Relaxed surfaces of MgCr2O4 (Fd-3m)

Miller indices refer to the conventional cell with roughly a = 8.3 Å. A slab's termination, or an adsorbate's site, needn't be the most stable one. Unless it was free, the lattice is the bulk crystal's, which may come from another functional.

A (100) slab with CO2H added as an adsorbate (1 C, 32 Cr, 1 H, 16 Mg and 66 O atoms, net moment 0.2 μB), relaxed in RPBE with the first 57 atoms held:
116
Lattice="8.4484 0 0 0 8.4484 0 0 0 31.3416" pbc="T T F"
O 6.257 4.177 6.837
O 0.008 6.388 6.837
O 4.343 2.27 6.881
O 1.922 8.295 6.881
O 6.448 0.042 7.108
Cr 6.237 2.133 7.118
O 8.265 2.074 7.108
Cr 4.234 4.177 7.111
Mg 8.402 4.224 7.13
O 2.117 4.362 7.107
O 4.148 6.202 7.107
Mg 6.311 6.34 7.131
Cr 2.031 6.388 7.111
Cr 0.028 8.432 7.118
Mg 3.133 1.058 7.875
O 8.294 0.068 9.035
O 6.419 2.047 9.035
O 4.098 4.321 9.027
O 2.167 6.243 9.028
Cr 6.247 0.038 9.124
Cr 0.018 2.078 9.124
Cr 2.084 4.207 9.13
Cr 4.181 6.357 9.13
O 2.03 2.181 9.208
O 0.103 4.07 9.175
O 6.162 6.494 9.175
O 4.235 8.383 9.208
Mg 5.261 3.188 10.182
Mg 1.003 7.375 10.182
O 0.06 2.2 11.137
O 2 4.115 11.14
O 4.264 6.448 11.14
O 6.204 8.363 11.137
Cr 4.189 0.03 11.231
Cr 2.075 2.084 11.231
Cr 8.427 4.232 11.205
Cr 6.286 6.33 11.205
O 2.164 0.072 11.344
O 4.1 2.042 11.344
O 6.404 4.318 11.335
O 8.308 6.244 11.335
Mg 7.357 1.057 12.305
Mg 3.132 5.281 12.306
O 8.318 4.304 13.233
O 6.394 6.257 13.233
O 4.089 0.087 13.256
O 2.175 2.026 13.256
Cr 2.063 0.009 13.362
Cr 4.201 2.104 13.362
Cr 6.292 4.242 13.351
Cr 8.421 6.319 13.351
O 6.218 2.216 13.461
O 4.273 4.132 13.469
O 1.991 6.429 13.469
O 0.047 8.346 13.461
Mg 1.02 3.17 14.421
Mg 5.244 7.39 14.421
O 4.271 2.214 15.378
O 6.214 4.131 15.369
O 0.05 6.431 15.369
O 1.993 8.347 15.378
Cr 8.425 0.009 15.482
Cr 6.287 2.104 15.482
Cr 4.196 4.241 15.492
Cr 2.068 6.32 15.492
O 6.4 0.088 15.585
O 8.311 2.024 15.585
O 2.172 4.306 15.603
O 4.092 6.255 15.604
Mg 3.132 1.056 16.54
Mg 7.357 5.282 16.529
O 8.325 0.074 17.498
O 6.387 2.038 17.499
O 4.085 4.315 17.506
O 2.18 6.244 17.504
Cr 6.3 0.024 17.612
Cr 8.413 2.086 17.613
Cr 2.061 4.231 17.634
Cr 4.202 6.329 17.636
O 1.977 2.199 17.7
O 0.04 4.11 17.678
O 6.22 6.443 17.682
O 4.288 8.36 17.699
Mg 5.24 3.203 18.683
Mg 1.024 7.356 18.681
O 0.018 2.179 19.627
O 1.935 4.068 19.65
O 6.25 8.38 19.624
Cr 4.238 0.033 19.718
Cr 2.025 2.079 19.719
Cr 8.391 4.226 19.692
Cr 6.331 6.346 19.697
O 4.33 6.496 19.654
O 2.193 0.07 19.805
O 4.07 2.042 19.799
O 6.387 4.318 19.844
O 8.316 6.225 19.797
Mg 7.358 1.054 20.961
O 4.037 0.041 21.717
O 2.231 2.078 21.717
Cr 4.264 2.17 21.712
Mg 2.101 4.247 21.699
O 8.393 4.326 21.652
O 6.325 6.248 21.655
Mg 4.168 6.324 21.707
Cr 2.008 8.396 21.721
O 6.14 2.289 21.925
Cr 6.35 4.235 21.868
Cr 8.361 6.335 21.932
O 0.118 8.257 21.928
O 4.233 4.173 21.99
O 2.037 6.393 22.009
C 7.735 5.677 23.844
O 6.849 4.773 23.875
O 8.195 6.129 25.032
H 7.719 5.64 25.742

A (100) slab with CO2H added as an adsorbate (1 C, 32 Cr, 1 H, 16 Mg and 66 O atoms, net moment 0.1 μB), relaxed in RPBE with the first 57 atoms held:
116
Lattice="8.4484 0 0 0 8.4484 0 0 0 31.3416" pbc="T T F"
O 6.257 4.177 6.837
O 0.008 6.388 6.837
O 4.343 2.27 6.881
O 1.922 8.295 6.881
O 6.448 0.042 7.108
Cr 6.237 2.133 7.118
O 8.265 2.074 7.108
Cr 4.234 4.177 7.111
Mg 8.402 4.224 7.13
O 2.117 4.362 7.107
O 4.148 6.202 7.107
Mg 6.311 6.34 7.131
Cr 2.031 6.388 7.111
Cr 0.028 8.432 7.118
Mg 3.133 1.058 7.875
O 8.294 0.068 9.035
O 6.419 2.047 9.035
O 4.098 4.321 9.027
O 2.167 6.243 9.028
Cr 6.247 0.038 9.124
Cr 0.018 2.078 9.124
Cr 2.084 4.207 9.13
Cr 4.181 6.357 9.13
O 2.03 2.181 9.208
O 0.103 4.07 9.175
O 6.162 6.494 9.175
O 4.235 8.383 9.208
Mg 5.261 3.188 10.182
Mg 1.003 7.375 10.182
O 0.06 2.2 11.137
O 2 4.115 11.14
O 4.264 6.448 11.14
O 6.204 8.363 11.137
Cr 4.189 0.03 11.231
Cr 2.075 2.084 11.231
Cr 8.427 4.232 11.205
Cr 6.286 6.33 11.205
O 2.164 0.072 11.344
O 4.1 2.042 11.344
O 6.404 4.318 11.335
O 8.308 6.244 11.335
Mg 7.357 1.057 12.305
Mg 3.132 5.281 12.306
O 8.318 4.304 13.233
O 6.394 6.257 13.233
O 4.089 0.087 13.256
O 2.175 2.026 13.256
Cr 2.063 0.009 13.362
Cr 4.201 2.104 13.362
Cr 6.292 4.242 13.351
Cr 8.421 6.319 13.351
O 6.218 2.216 13.461
O 4.273 4.132 13.469
O 1.991 6.429 13.469
O 0.047 8.346 13.461
Mg 1.02 3.17 14.421
Mg 5.244 7.39 14.421
O 4.271 2.214 15.378
O 6.215 4.13 15.369
O 0.05 6.431 15.369
O 1.993 8.347 15.378
Cr 8.425 0.009 15.482
Cr 6.287 2.104 15.483
Cr 4.196 4.241 15.492
Cr 2.069 6.32 15.491
O 6.4 0.089 15.585
O 8.311 2.024 15.586
O 2.172 4.305 15.603
O 4.093 6.254 15.603
Mg 3.132 1.057 16.541
Mg 7.357 5.282 16.529
O 8.324 0.075 17.497
O 6.387 2.038 17.5
O 4.085 4.315 17.506
O 2.181 6.244 17.503
Cr 6.3 0.024 17.612
Cr 8.412 2.087 17.615
Cr 2.061 4.231 17.635
Cr 4.201 6.329 17.636
O 1.976 2.2 17.701
O 0.039 4.11 17.678
O 6.218 6.444 17.68
O 4.287 8.361 17.699
Mg 5.239 3.203 18.684
Mg 1.024 7.356 18.677
O 0.018 2.179 19.629
O 6.251 8.38 19.626
Cr 4.238 0.033 19.718
Cr 2.025 2.079 19.719
O 1.934 4.069 19.652
Cr 8.39 4.229 19.691
Cr 6.329 6.346 19.693
O 4.327 6.496 19.654
O 2.191 0.069 19.804
O 4.07 2.042 19.8
O 6.387 4.319 19.842
O 8.315 6.225 19.788
Mg 7.361 1.053 20.966
O 6.323 6.25 21.647
O 4.034 0.04 21.717
O 2.23 2.077 21.717
Cr 4.263 2.172 21.713
Mg 2.097 4.243 21.705
O 8.39 4.326 21.653
Mg 4.164 6.322 21.709
Cr 2.006 8.399 21.719
O 6.142 2.292 21.922
Cr 6.354 4.234 21.872
Cr 8.348 6.33 21.934
O 4.23 4.172 21.988
O 2.032 6.394 22.032
O 0.118 8.264 21.958
C 7.689 5.701 23.841
O 6.831 4.779 23.86
H 0.229 6.888 24.927
O 8.04 6.166 25.07

A (100) slab with CO2H added as an adsorbate (1 C, 32 Cr, 1 H, 16 Mg and 66 O atoms), relaxed in RPBE with the first 57 atoms held:
116
Lattice="8.4484 0 0 0 8.4484 0 0 0 31.3416" pbc="T T F"
O 6.257 4.177 6.837
O 0.008 6.388 6.837
O 4.343 2.27 6.881
O 1.922 8.295 6.881
O 6.448 0.042 7.108
Cr 6.237 2.133 7.118
O 8.265 2.074 7.108
Cr 4.234 4.177 7.111
Mg 8.402 4.224 7.13
O 2.117 4.362 7.107
O 4.148 6.202 7.107
Mg 6.311 6.34 7.131
Cr 2.031 6.388 7.111
Cr 0.028 8.432 7.118
Mg 3.133 1.058 7.875
O 8.294 0.068 9.035
O 6.419 2.047 9.035
O 4.098 4.321 9.027
O 2.167 6.243 9.028
Cr 6.247 0.038 9.124
Cr 0.018 2.078 9.124
Cr 2.084 4.207 9.13
Cr 4.181 6.357 9.13
O 2.03 2.181 9.208
O 0.103 4.07 9.175
O 6.162 6.494 9.175
O 4.235 8.383 9.208
Mg 5.261 3.188 10.182
Mg 1.003 7.375 10.182
O 0.06 2.2 11.137
O 2 4.115 11.14
O 4.264 6.448 11.14
O 6.204 8.363 11.137
Cr 4.189 0.03 11.231
Cr 2.075 2.084 11.231
Cr 8.427 4.232 11.205
Cr 6.286 6.33 11.205
O 2.164 0.072 11.344
O 4.1 2.042 11.344
O 6.404 4.318 11.335
O 8.308 6.244 11.335
Mg 7.357 1.057 12.305
Mg 3.132 5.281 12.306
O 8.318 4.304 13.233
O 6.394 6.257 13.233
O 4.089 0.087 13.256
O 2.175 2.026 13.256
Cr 2.063 0.009 13.362
Cr 4.201 2.104 13.362
Cr 6.292 4.242 13.351
Cr 8.421 6.319 13.351
O 6.218 2.216 13.461
O 4.273 4.132 13.469
O 1.991 6.429 13.469
O 0.047 8.346 13.461
Mg 1.02 3.17 14.421
Mg 5.244 7.39 14.421
O 4.271 2.215 15.38
O 6.215 4.132 15.373
O 0.048 6.429 15.373
O 1.993 8.346 15.38
Cr 8.425 0.009 15.479
Cr 6.287 2.104 15.479
Cr 4.195 4.242 15.491
Cr 2.069 6.318 15.491
O 6.4 0.087 15.581
O 8.312 2.025 15.581
O 2.171 4.306 15.607
O 4.093 6.255 15.607
Mg 3.132 1.056 16.539
Mg 7.356 5.28 16.54
O 8.321 0.076 17.495
O 6.391 2.036 17.495
O 4.082 4.317 17.503
O 2.181 6.244 17.504
Cr 6.295 0.022 17.605
Cr 8.417 2.09 17.605
Cr 2.063 4.235 17.646
Cr 4.2 6.326 17.646
O 1.98 2.208 17.696
O 0.047 4.116 17.698
O 6.216 6.445 17.698
O 4.283 8.352 17.696
Mg 5.22 3.184 18.653
Mg 1.043 7.375 18.653
O 0.023 2.191 19.62
O 6.241 8.369 19.62
Cr 4.23 0.008 19.717
Cr 2.034 2.104 19.717
O 1.939 4.077 19.678
Cr 8.432 4.209 19.713
Cr 6.279 6.351 19.712
O 4.323 6.484 19.677
O 2.19 0.092 19.774
O 4.074 2.021 19.774
O 6.41 4.321 19.764
O 8.301 6.239 19.764
Mg 7.357 1.055 20.907
O 4.022 0.04 21.705
O 2.242 2.072 21.705
Cr 4.263 2.125 21.684
Cr 6.264 4.154 21.665
O 8.363 4.375 21.696
O 6.347 6.185 21.697
Cr 8.446 6.405 21.666
Cr 2.002 8.436 21.684
O 6.16 2.257 21.884
O 4.336 4.091 21.856
O 1.928 6.469 21.851
O 0.105 8.303 21.886
Mg 2.045 4.186 21.995
Mg 4.219 6.375 21.997
O 2.326 4.47 24.001
O 3.927 6.095 24.002
C 3.121 5.288 24.562
H 3.11 5.298 25.673

A (100) slab with CO2H added as an adsorbate (1 C, 32 Cr, 1 H, 16 Mg and 66 O atoms, net moment 0.4 μB), relaxed in RPBE with the first 57 atoms held:
116
Lattice="8.4484 0 0 0 8.4484 0 0 0 31.3416" pbc="T T F"
O 6.257 4.177 6.837
O 0.008 6.388 6.837
O 4.343 2.27 6.881
O 1.922 8.295 6.881
O 6.448 0.042 7.108
Cr 6.237 2.133 7.118
O 8.265 2.074 7.108
Cr 4.234 4.177 7.111
Mg 8.402 4.224 7.13
O 2.117 4.362 7.107
O 4.148 6.202 7.107
Mg 6.311 6.34 7.131
Cr 2.031 6.388 7.111
Cr 0.028 8.432 7.118
Mg 3.133 1.058 7.875
O 8.294 0.068 9.035
O 6.419 2.047 9.035
O 4.098 4.321 9.027
O 2.167 6.243 9.028
Cr 6.247 0.038 9.124
Cr 0.018 2.078 9.124
Cr 2.084 4.207 9.13
Cr 4.181 6.357 9.13
O 2.03 2.181 9.208
O 0.103 4.07 9.175
O 6.162 6.494 9.175
O 4.235 8.383 9.208
Mg 5.261 3.188 10.182
Mg 1.003 7.375 10.182
O 0.06 2.2 11.137
O 2 4.115 11.14
O 4.264 6.448 11.14
O 6.204 8.363 11.137
Cr 4.189 0.03 11.231
Cr 2.075 2.084 11.231
Cr 8.427 4.232 11.205
Cr 6.286 6.33 11.205
O 2.164 0.072 11.344
O 4.1 2.042 11.344
O 6.404 4.318 11.335
O 8.308 6.244 11.335
Mg 7.357 1.057 12.305
Mg 3.132 5.281 12.306
O 8.318 4.304 13.233
O 6.394 6.257 13.233
O 4.089 0.087 13.256
O 2.175 2.026 13.256
Cr 2.063 0.009 13.362
Cr 4.201 2.104 13.362
Cr 6.292 4.242 13.351
Cr 8.421 6.319 13.351
O 6.218 2.216 13.461
O 4.273 4.132 13.469
O 1.991 6.429 13.469
O 0.047 8.346 13.461
Mg 1.02 3.17 14.421
Mg 5.244 7.39 14.421
O 4.271 2.215 15.378
O 6.215 4.131 15.37
O 0.051 6.431 15.371
O 1.994 8.347 15.38
Cr 8.425 0.01 15.479
Cr 6.286 2.105 15.481
Cr 4.196 4.242 15.492
Cr 2.071 6.32 15.491
O 6.4 0.089 15.582
O 8.311 2.026 15.584
O 2.171 4.306 15.602
O 4.094 6.254 15.608
Mg 3.137 1.057 16.541
Mg 7.357 5.28 16.533
O 8.321 0.077 17.494
O 6.387 2.04 17.498
O 4.083 4.315 17.506
O 2.182 6.243 17.504
Cr 6.296 0.024 17.608
Cr 8.411 2.091 17.61
Cr 2.059 4.232 17.633
O 1.974 2.2 17.698
O 0.038 4.114 17.695
Cr 4.204 6.324 17.65
O 6.217 6.443 17.687
O 4.284 8.35 17.699
Mg 5.251 3.217 18.679
Mg 1.044 7.381 18.651
O 0.021 2.187 19.629
O 1.935 4.07 19.644
O 6.249 8.378 19.619
Cr 4.242 0.015 19.718
Cr 2.029 2.089 19.713
Cr 8.392 4.213 19.719
Cr 6.299 6.342 19.703
O 4.334 6.495 19.687
O 2.198 0.08 19.791
O 4.071 2.03 19.757
O 6.404 4.327 19.837
O 8.328 6.245 19.785
Mg 7.345 1.068 20.94
O 4.044 0.08 21.709
O 2.237 2.092 21.703
Cr 4.259 2.189 21.653
Mg 2.13 4.299 21.677
O 8.407 4.399 21.712
O 6.412 6.265 21.658
Cr 0.016 6.411 21.699
Cr 2.024 8.442 21.705
O 6.106 2.282 21.88
O 4.215 4.124 21.87
Cr 6.282 4.251 21.88
O 0.127 8.312 21.907
O 2.013 6.436 21.973
Mg 4.276 6.445 22.005
O 6.25 4.502 23.891
O 4.63 6.118 24.008
C 5.482 5.327 24.502
H 5.597 5.328 25.606

A (100) slab with CO2H added as an adsorbate (1 C, 32 Cr, 1 H, 16 Mg and 66 O atoms), relaxed in RPBE with the first 57 atoms held:
116
Lattice="8.4484 0 0 0 8.4484 0 0 0 31.3416" pbc="T T F"
O 6.257 4.177 6.837
O 0.008 6.388 6.837
O 4.343 2.27 6.881
O 1.922 8.295 6.881
O 6.448 0.042 7.108
Cr 6.237 2.133 7.118
O 8.265 2.074 7.108
Cr 4.234 4.177 7.111
Mg 8.402 4.224 7.13
O 2.117 4.362 7.107
O 4.148 6.202 7.107
Mg 6.311 6.34 7.131
Cr 2.031 6.388 7.111
Cr 0.028 8.432 7.118
Mg 3.133 1.058 7.875
O 8.294 0.068 9.035
O 6.419 2.047 9.035
O 4.098 4.321 9.027
O 2.167 6.243 9.028
Cr 6.247 0.038 9.124
Cr 0.018 2.078 9.124
Cr 2.084 4.207 9.13
Cr 4.181 6.357 9.13
O 2.03 2.181 9.208
O 0.103 4.07 9.175
O 6.162 6.494 9.175
O 4.235 8.383 9.208
Mg 5.261 3.188 10.182
Mg 1.003 7.375 10.182
O 0.06 2.2 11.137
O 2 4.115 11.14
O 4.264 6.448 11.14
O 6.204 8.363 11.137
Cr 4.189 0.03 11.231
Cr 2.075 2.084 11.231
Cr 8.427 4.232 11.205
Cr 6.286 6.33 11.205
O 2.164 0.072 11.344
O 4.1 2.042 11.344
O 6.404 4.318 11.335
O 8.308 6.244 11.335
Mg 7.357 1.057 12.305
Mg 3.132 5.281 12.306
O 8.318 4.304 13.233
O 6.394 6.257 13.233
O 4.089 0.087 13.256
O 2.175 2.026 13.256
Cr 2.063 0.009 13.362
Cr 4.201 2.104 13.362
Cr 6.292 4.242 13.351
Cr 8.421 6.319 13.351
O 6.218 2.216 13.461
O 4.273 4.132 13.469
O 1.991 6.429 13.469
O 0.047 8.346 13.461
Mg 1.02 3.17 14.421
Mg 5.244 7.39 14.421
O 4.27 2.214 15.378
O 6.214 4.13 15.369
O 0.05 6.43 15.369
O 1.994 8.347 15.378
Cr 8.426 0.009 15.482
Cr 6.287 2.103 15.482
Cr 4.196 4.24 15.492
Cr 2.068 6.32 15.492
O 6.402 0.087 15.584
O 8.311 2.025 15.584
O 2.171 4.307 15.604
O 4.093 6.254 15.604
Mg 3.132 1.056 16.541
Mg 7.356 5.28 16.531
O 8.325 0.074 17.498
O 6.387 2.038 17.498
O 4.084 4.315 17.506
O 2.18 6.245 17.506
Cr 6.3 0.023 17.611
Cr 8.412 2.09 17.611
Cr 2.059 4.233 17.635
Cr 4.205 6.327 17.635
O 1.975 2.203 17.695
O 0.039 4.118 17.69
O 6.225 6.443 17.69
O 4.289 8.357 17.696
Mg 5.244 3.207 18.682
Mg 1.02 7.353 18.681
O 0.017 2.184 19.623
O 6.247 8.376 19.623
Cr 4.24 0.031 19.711
Cr 2.024 2.081 19.711
O 1.932 4.066 19.652
Cr 8.388 4.22 19.709
Cr 6.325 6.34 19.709
O 4.332 6.494 19.652
O 2.198 0.073 19.783
O 4.066 2.039 19.783
O 6.39 4.322 19.84
O 8.322 6.238 19.84
Mg 7.356 1.056 20.943
O 4.037 0.042 21.707
O 2.227 2.07 21.706
Cr 4.254 2.166 21.694
Mg 2.095 4.242 21.703
O 8.383 4.328 21.68
O 6.329 6.232 21.68
Mg 4.169 6.316 21.702
Cr 2.01 8.394 21.693
O 6.122 2.274 21.889
Cr 6.332 4.218 21.882
Cr 8.381 6.341 21.882
O 0.142 8.287 21.889
O 4.214 4.161 21.961
O 2.049 6.399 21.96
O 6.539 4.471 23.897
O 8.176 6.089 23.898
C 7.358 5.279 24.444
H 7.359 5.279 25.552

A (100) slab (32 Cr, 16 Mg and 64 O atoms), relaxed in RPBE with the first 57 atoms held:
112
Lattice="8.4484 0 0 0 8.4484 0 0 0 31.3416" pbc="T T F"
O 6.257 4.177 6.837
O 0.008 6.388 6.837
O 4.343 2.27 6.881
O 1.922 8.295 6.881
O 6.448 0.042 7.108
Cr 6.237 2.133 7.118
O 8.265 2.074 7.108
Cr 4.234 4.177 7.111
Mg 8.402 4.224 7.13
O 2.117 4.362 7.107
O 4.148 6.202 7.107
Mg 6.311 6.34 7.131
Cr 2.031 6.388 7.111
Cr 0.028 8.432 7.118
Mg 3.133 1.058 7.875
O 8.294 0.068 9.035
O 6.419 2.047 9.035
O 4.098 4.321 9.027
O 2.167 6.243 9.028
Cr 6.247 0.038 9.124
Cr 0.018 2.078 9.124
Cr 2.084 4.207 9.13
Cr 4.181 6.357 9.13
O 2.03 2.181 9.208
O 0.103 4.07 9.175
O 6.162 6.494 9.175
O 4.235 8.383 9.208
Mg 5.261 3.188 10.182
Mg 1.003 7.375 10.182
O 0.06 2.2 11.137
O 2 4.115 11.14
O 4.264 6.448 11.14
O 6.204 8.363 11.137
Cr 4.189 0.03 11.231
Cr 2.075 2.084 11.231
Cr 8.427 4.232 11.205
Cr 6.286 6.33 11.205
O 2.164 0.072 11.344
O 4.1 2.042 11.344
O 6.404 4.318 11.335
O 8.308 6.244 11.335
Mg 7.357 1.057 12.305
Mg 3.132 5.281 12.306
O 8.318 4.304 13.233
O 6.394 6.257 13.233
O 4.089 0.087 13.256
O 2.175 2.026 13.256
Cr 2.063 0.009 13.362
Cr 4.201 2.104 13.362
Cr 6.292 4.242 13.351
Cr 8.421 6.319 13.351
O 6.218 2.216 13.461
O 4.273 4.132 13.469
O 1.991 6.429 13.469
O 0.047 8.346 13.461
Mg 1.02 3.17 14.421
Mg 5.244 7.39 14.421
O 4.271 2.215 15.38
O 6.215 4.133 15.373
O 0.049 6.428 15.373
O 1.993 8.346 15.38
Cr 8.424 0.008 15.48
Cr 6.288 2.105 15.48
Cr 4.197 4.242 15.491
Cr 2.067 6.319 15.491
O 6.399 0.087 15.587
O 8.313 2.025 15.587
O 2.17 4.304 15.61
O 4.094 6.257 15.61
Mg 3.132 1.056 16.538
Mg 7.356 5.28 16.538
O 8.324 0.071 17.498
O 6.388 2.041 17.498
O 4.084 4.317 17.508
O 2.18 6.244 17.508
Cr 6.299 0.029 17.613
Cr 8.413 2.083 17.613
Cr 2.061 4.231 17.639
Cr 4.203 6.329 17.639
O 1.98 2.199 17.707
O 0.039 4.114 17.706
O 6.225 6.446 17.706
O 4.284 8.362 17.707
Mg 5.226 3.187 18.662
Mg 1.037 7.374 18.662
O 0.009 2.18 19.635
O 6.255 8.381 19.635
Cr 4.242 0.036 19.721
Cr 2.022 2.076 19.721
O 1.936 4.068 19.669
Cr 8.403 4.206 19.714
Cr 6.309 6.355 19.714
O 4.327 6.493 19.669
O 2.195 0.067 19.809
O 4.069 2.045 19.809
O 6.39 4.319 19.817
O 8.322 6.242 19.817
Mg 7.356 1.056 20.97
O 4.041 0.041 21.735
O 2.223 2.072 21.735
Cr 4.251 2.132 21.725
Mg 2.085 4.223 21.717
Cr 6.257 4.173 21.733
O 8.37 4.361 21.739
O 6.342 6.2 21.739
Mg 4.178 6.338 21.717
Cr 0.006 6.388 21.733
Cr 2.013 8.428 21.725
O 6.146 2.268 21.966
O 4.232 4.173 22.006
O 2.032 6.388 22.006
O 0.117 8.293 21.966
